Relaxed structures from a DFT study of these cases, among others:
- a bilayer of H-WSTe (Te-W-S from the bottom) on WSe2 in AbA BaB stacking; sites lettered from the bottom, anions in capitals, strained to a common lattice
- a bilayer of H-WSTe (Te-W-S from the bottom) on WSe2 in AbA CbC stacking; sites lettered from the bottom, anions in capitals, strained to a common lattice
- a bilayer of H-WSTe (Te-W-S from the bottom) on WSe2 midway between AbA BaB and AbA CbC stacking; sites lettered from the bottom, anions in capitals, strained to a common lattice
- a bilayer of H-WSTe (Te-W-S from the bottom) on WSe2 in AbA AcA stacking; sites lettered from the bottom, anions in capitals, strained to a common lattice
- a bilayer of H-WSTe (Te-W-S from the bottom) on WSe2 sliding from AbA BaB to AbA CbC stacking; sites lettered from the bottom, anions in capitals, strained to a common lattice
- a bilayer of H-WSTe (Te-W-S from the bottom) on WSe2 with its upper layer shifted 1/6 of the cell's long diagonal from AbA AcA stacking; sites lettered from the bottom, anions in capitals, strained to a common lattice
- a bilayer of H-WSTe (Te-W-S from the bottom) on WSe2 with its upper layer shifted 5/12 of the cell's long diagonal from AbA AcA stacking; sites lettered from the bottom, anions in capitals, strained to a common lattice
- a bilayer of H-WSTe (Te-W-S from the bottom) on WSe2 with its upper layer shifted 7/12 of the cell's long diagonal from AbA AcA stacking; sites lettered from the bottom, anions in capitals, strained to a common lattice

They can include metastable forms, forms that only their symmetry keeps from distorting, and reference structures, such as a clean host or a free molecule. Many lattices were held, and may come from another functional.

A free-standing sheet (1 S, 2 Se, 1 Te and 2 W atoms), relaxed in r2SCAN+rVV10:
6
Lattice="2.8802 -1.6629 0 2.8802 1.6629 0 0 0 24" pbc="T T F"
Se 0 0 6.633
W 1.92 0 8.292
Se 0 0 9.952
Te 0 0 13.974
W 3.84 0 15.881
S 0 0 17.367

A free-standing sheet (1 S, 2 Se, 1 Te and 2 W atoms), relaxed in r2SCAN+rVV10 with the layers' lateral shift held:
6
Lattice="2.8802 -1.6629 0 2.8802 1.6629 0 0 0 24" pbc="T T F"
Se 0.002 0 6.752
W 1.92 0 8.411
Se 5.758 0 10.072
Te 0.963 0 13.854
W 4.8 0 15.762
S 0.958 0 17.248

A free-standing sheet (1 S, 2 Se, 1 Te and 2 W atoms), relaxed in r2SCAN+rVV10:
6
Lattice="2.8802 -1.6629 0 2.8802 1.6629 0 0 0 24" pbc="T T F"
Se 0 0 6.927
W 1.92 0 8.586
Se 0 0 10.246
Te 1.92 0 13.68
W 0 0 15.587
S 1.92 0 17.073

A free-standing sheet (1 S, 2 Se, 1 Te and 2 W atoms), relaxed in r2SCAN+rVV10 with the layers' lateral shift held:
6
Lattice="2.8802 -1.6629 0 2.8802 1.6629 0 0 0 24" pbc="T T F"
Se 5.759 0 6.888
W 1.92 0 8.547
Se 0.002 0 10.208
Te 2.398 0 13.719
W 0.48 0 15.626
S 2.402 0 17.112

A free-standing sheet (1 S, 2 Se, 1 Te and 2 W atoms), relaxed in r2SCAN+rVV10 with the layers' lateral shift held:
6
Lattice="2.8802 -1.6629 0 2.8802 1.6629 0 0 0 24" pbc="T T F"
Se 5.759 0 6.835
W 1.92 0 8.494
Se 0.001 0 10.154
Te 2.879 0 13.772
W 0.96 0 15.679
S 2.881 0 17.165

A free-standing sheet (1 S, 2 Se, 1 Te and 2 W atoms), relaxed in r2SCAN+rVV10 with the layers' lateral shift held:
6
Lattice="2.8802 -1.6629 0 2.8802 1.6629 0 0 0 24" pbc="T T F"
Se 0 0 6.82
W 1.92 0 8.479
Se 0 0 10.139
Te 3.361 0 13.787
W 1.44 0 15.694
S 3.36 0 17.18

A free-standing sheet (1 S, 2 Se, 1 Te and 2 W atoms), relaxed in r2SCAN+rVV10:
6
Lattice="2.8802 -1.6629 0 2.8802 1.6629 0 0 0 24" pbc="T T F"
Se 0 0 6.826
W 1.92 0 8.486
Se 0 0 10.145
Te 3.84 0 13.781
W 1.92 0 15.687
S 3.84 0 17.173

A free-standing sheet (1 S, 2 Se, 1 Te and 2 W atoms), relaxed in r2SCAN+rVV10 with the layers' lateral shift held:
6
Lattice="2.8802 -1.6629 0 2.8802 1.6629 0 0 0 24" pbc="T T F"
Se 5.759 0 6.727
W 1.92 0 8.386
Se 0.002 0 10.046
Te 4.798 0 13.88
W 2.881 0 15.787
S 4.802 0 17.273

A free-standing sheet (2 Se and 1 W atoms), relaxed in rev-vdW-DF2:
3
Lattice="2.877 -1.6611 0 2.877 1.6611 0 0 0 18" pbc="T T F"
Se 0 0 7.322
W 1.918 0 9
Se 0 0 10.678

A free-standing sheet (1 S, 2 Se, 1 Te and 2 W atoms), relaxed in rev-vdW-DF2:
6
Lattice="2.877 -1.6611 0 2.877 1.6611 0 0 0 24" pbc="T T F"
Se 0 0 6.645
W 1.918 0 8.323
Se 0 0 10.003
Te 0 0 13.929
W 3.836 0 15.856
S 0 0 17.355

A free-standing sheet (1 S, 2 Se, 1 Te and 2 W atoms), relaxed in rev-vdW-DF2 with the layers' lateral shift held:
6
Lattice="2.877 -1.6611 0 2.877 1.6611 0 0 0 24" pbc="T T F"
Se 0.003 0 6.761
W 1.918 0 8.438
Se 5.752 0 10.119
Te 0.962 0 13.813
W 4.795 0 15.741
S 0.956 0 17.239

A free-standing sheet (1 S, 2 Se, 1 Te and 2 W atoms), relaxed in rev-vdW-DF2:
6
Lattice="2.877 -1.6611 0 2.877 1.6611 0 0 0 24" pbc="T T F"
Se 0 0 6.949
W 1.918 0 8.626
Se 0 0 10.307
Te 1.918 0 13.625
W 0 0 15.553
S 1.918 0 17.051

A free-standing sheet (1 S, 2 Se, 1 Te and 2 W atoms), relaxed in rev-vdW-DF2 with the layers' lateral shift held:
6
Lattice="2.877 -1.6611 0 2.877 1.6611 0 0 0 24" pbc="T T F"
Se 5.752 0 6.906
W 1.918 0 8.584
Se 0.002 0 10.265
Te 2.396 0 13.667
W 0.48 0 15.595
S 2.399 0 17.094

A free-standing sheet (1 S, 2 Se, 1 Te and 2 W atoms), relaxed in rev-vdW-DF2 with the layers' lateral shift held:
6
Lattice="2.877 -1.6611 0 2.877 1.6611 0 0 0 24" pbc="T T F"
Se 5.753 0 6.849
W 1.918 0 8.526
Se 0.001 0 10.206
Te 2.876 0 13.726
W 0.959 0 15.653
S 2.878 0 17.151

A free-standing sheet (1 S, 2 Se, 1 Te and 2 W atoms), relaxed in rev-vdW-DF2 with the layers' lateral shift held:
6
Lattice="2.877 -1.6611 0 2.877 1.6611 0 0 0 24" pbc="T T F"
Se 0 0 6.829
W 1.918 0 8.507
Se 0 0 10.187
Te 3.357 0 13.745
W 1.438 0 15.672
S 3.356 0 17.171

A free-standing sheet (1 S, 2 Se, 1 Te and 2 W atoms), relaxed in rev-vdW-DF2:
6
Lattice="2.877 -1.6611 0 2.877 1.6611 0 0 0 24" pbc="T T F"
Se 0 0 6.837
W 1.918 0 8.516
Se 0 0 10.195
Te 3.836 0 13.737
W 1.918 0 15.664
S 3.836 0 17.162

A free-standing sheet (1 S, 2 Se, 1 Te and 2 W atoms), relaxed in rev-vdW-DF2 with the layers' lateral shift held:
6
Lattice="2.877 -1.6611 0 2.877 1.6611 0 0 0 24" pbc="T T F"
Se 5.753 0 6.732
W 1.918 0 8.41
Se 0.001 0 10.09
Te 4.793 0 13.842
W 2.877 0 15.769
S 4.797 0 17.268

A free-standing sheet (1 S, 2 Se, 1 Te and 2 W atoms), relaxed in optB86b-vdW:
6
Lattice="2.8748 -1.6598 0 2.8748 1.6598 0 0 0 24" pbc="T T F"
Se 0 0 6.641
W 1.917 0 8.319
Se 0 0 10
Te 0 0 13.932
W 3.833 0 15.86
S 0 0 17.359

A free-standing sheet (1 S, 2 Se, 1 Te and 2 W atoms), relaxed in optB86b-vdW with the layers' lateral shift held:
6
Lattice="2.8748 -1.6598 0 2.8748 1.6598 0 0 0 24" pbc="T T F"
Se 0.003 0 6.755
W 1.916 0 8.433
Se 5.747 0 10.114
Te 0.961 0 13.818
W 4.791 0 15.746
S 0.956 0 17.245

A free-standing sheet (1 S, 2 Se, 1 Te and 2 W atoms), relaxed in optB86b-vdW:
6
Lattice="2.8748 -1.6598 0 2.8748 1.6598 0 0 0 24" pbc="T T F"
Se 0 0 6.944
W 1.917 0 8.622
Se 0 0 10.303
Te 1.917 0 13.629
W 0 0 15.557
S 1.917 0 17.056

A free-standing sheet (1 S, 2 Se, 1 Te and 2 W atoms), relaxed in optB86b-vdW with the layers' lateral shift held:
6
Lattice="2.8748 -1.6598 0 2.8748 1.6598 0 0 0 24" pbc="T T F"
Se 5.747 0 6.901
W 1.917 0 8.579
Se 0.002 0 10.26
Te 2.394 0 13.672
W 0.479 0 15.6
S 2.398 0 17.099

A free-standing sheet (1 S, 2 Se, 1 Te and 2 W atoms), relaxed in optB86b-vdW with the layers' lateral shift held:
6
Lattice="2.8748 -1.6598 0 2.8748 1.6598 0 0 0 24" pbc="T T F"
Se 5.748 0 6.844
W 1.917 0 8.523
Se 0.001 0 10.203
Te 2.874 0 13.729
W 0.958 0 15.656
S 2.876 0 17.156

A free-standing sheet (1 S, 2 Se, 1 Te and 2 W atoms), relaxed in optB86b-vdW with the layers' lateral shift held:
6
Lattice="2.8748 -1.6598 0 2.8748 1.6598 0 0 0 24" pbc="T T F"
Se 0 0 6.823
W 1.917 0 8.502
Se 0 0 10.182
Te 3.354 0 13.75
W 1.437 0 15.677
S 3.354 0 17.177

A free-standing sheet (1 S, 2 Se, 1 Te and 2 W atoms), relaxed in optB86b-vdW:
6
Lattice="2.8748 -1.6598 0 2.8748 1.6598 0 0 0 24" pbc="T T F"
Se 0 0 6.831
W 1.917 0 8.51
Se 0 0 10.19
Te 3.833 0 13.742
W 1.917 0 15.669
S 3.833 0 17.169

A free-standing sheet (1 S, 2 Se, 1 Te and 2 W atoms), relaxed in optB86b-vdW with the layers' lateral shift held:
6
Lattice="2.8748 -1.6598 0 2.8748 1.6598 0 0 0 24" pbc="T T F"
Se 5.748 0 6.727
W 1.916 0 8.406
Se 0.001 0 10.086
Te 4.789 0 13.846
W 2.875 0 15.773
S 4.793 0 17.273

A free-standing sheet (2 Se and 1 W atoms), relaxed in LDA:
3
Lattice="2.8367 -1.6378 0 2.8367 1.6378 0 0 0 18" pbc="T T F"
Se 0 0 7.338
W 1.891 0 9
Se 0 0 10.662

A free-standing sheet (1 S, 1 Te and 1 W atoms), relaxed in LDA:
3
Lattice="2.8367 -1.6378 0 2.8367 1.6378 0 0 0 18" pbc="T T F"
S 0 0 7.303
W 1.891 0 8.786
Te 0 0 10.698

A free-standing sheet (1 S, 2 Se, 1 Te and 2 W atoms), relaxed in LDA:
6
Lattice="2.8367 -1.6378 0 2.8367 1.6378 0 0 0 24" pbc="T T F"
Se 0 0 6.673
W 1.891 0 8.335
Se 0 0 9.998
Te 0 0 13.93
W 3.782 0 15.844
S 0 0 17.327

A free-standing sheet (1 S, 2 Se, 1 Te and 2 W atoms), relaxed in LDA with the layers' lateral shift held:
6
Lattice="2.8367 -1.6378 0 2.8367 1.6378 0 0 0 24" pbc="T T F"
Se 0.002 0 6.807
W 1.891 0 8.468
Se 5.672 0 10.132
Te 0.948 0 13.796
W 4.728 0 15.71
S 0.943 0 17.193

A free-standing sheet (1 S, 2 Se, 1 Te and 2 W atoms), relaxed in LDA:
6
Lattice="2.8367 -1.6378 0 2.8367 1.6378 0 0 0 24" pbc="T T F"
Se 0 0 7.036
W 1.891 0 8.697
Se 0 0 10.363
Te 1.891 0 13.565
W 0 0 15.481
S 1.891 0 16.964

A free-standing sheet (1 S, 2 Se, 1 Te and 2 W atoms), relaxed in LDA with the layers' lateral shift held:
6
Lattice="2.8367 -1.6378 0 2.8367 1.6378 0 0 0 24" pbc="T T F"
Se 5.671 0 6.985
W 1.891 0 8.646
Se 0.002 0 10.311
Te 2.362 0 13.617
W 0.473 0 15.532
S 2.366 0 17.015

A free-standing sheet (1 S, 2 Se, 1 Te and 2 W atoms), relaxed in LDA with the layers' lateral shift held:
6
Lattice="2.8367 -1.6378 0 2.8367 1.6378 0 0 0 24" pbc="T T F"
Se 5.672 0 6.908
W 1.891 0 8.569
Se 0.001 0 10.233
Te 2.836 0 13.695
W 0.946 0 15.609
S 2.838 0 17.092

A free-standing sheet (1 S, 2 Se, 1 Te and 2 W atoms), relaxed in LDA with the layers' lateral shift held:
6
Lattice="2.8367 -1.6378 0 2.8367 1.6378 0 0 0 24" pbc="T T F"
Se -0.001 0 6.875
W 1.891 0 8.537
Se 0 0 10.2
Te 3.309 0 13.728
W 1.418 0 15.641
S 3.31 0 17.125

A free-standing sheet (1 S, 2 Se, 1 Te and 2 W atoms), relaxed in LDA:
6
Lattice="2.8367 -1.6378 0 2.8367 1.6378 0 0 0 24" pbc="T T F"
Se 0 0 6.88
W 1.891 0 8.541
Se 0 0 10.205
Te 3.782 0 13.723
W 1.891 0 15.637
S 3.782 0 17.12

A free-standing sheet (1 S, 2 Se, 1 Te and 2 W atoms), relaxed in LDA with the layers' lateral shift held:
6
Lattice="2.8367 -1.6378 0 2.8367 1.6378 0 0 0 24" pbc="T T F"
Se 5.673 0 6.771
W 1.891 0 8.433
Se 0.001 0 10.096
Te 4.727 0 13.832
W 2.837 0 15.746
S 4.729 0 17.229

A free-standing sheet (1 S, 2 Se, 1 Te and 2 W atoms), relaxed in r2SCAN+rVV10 with the layers' lateral shift held:
6
Lattice="2.8802 -1.6629 0 2.8802 1.6629 0 0 0 24" pbc="T T F"
Se 2.879 1.66 6.797
W 1.92 0 8.456
Se 2.881 -1.66 10.116
Te 2.88 0.413 13.81
W 0.96 0.416 15.717
S 2.881 0.418 17.203
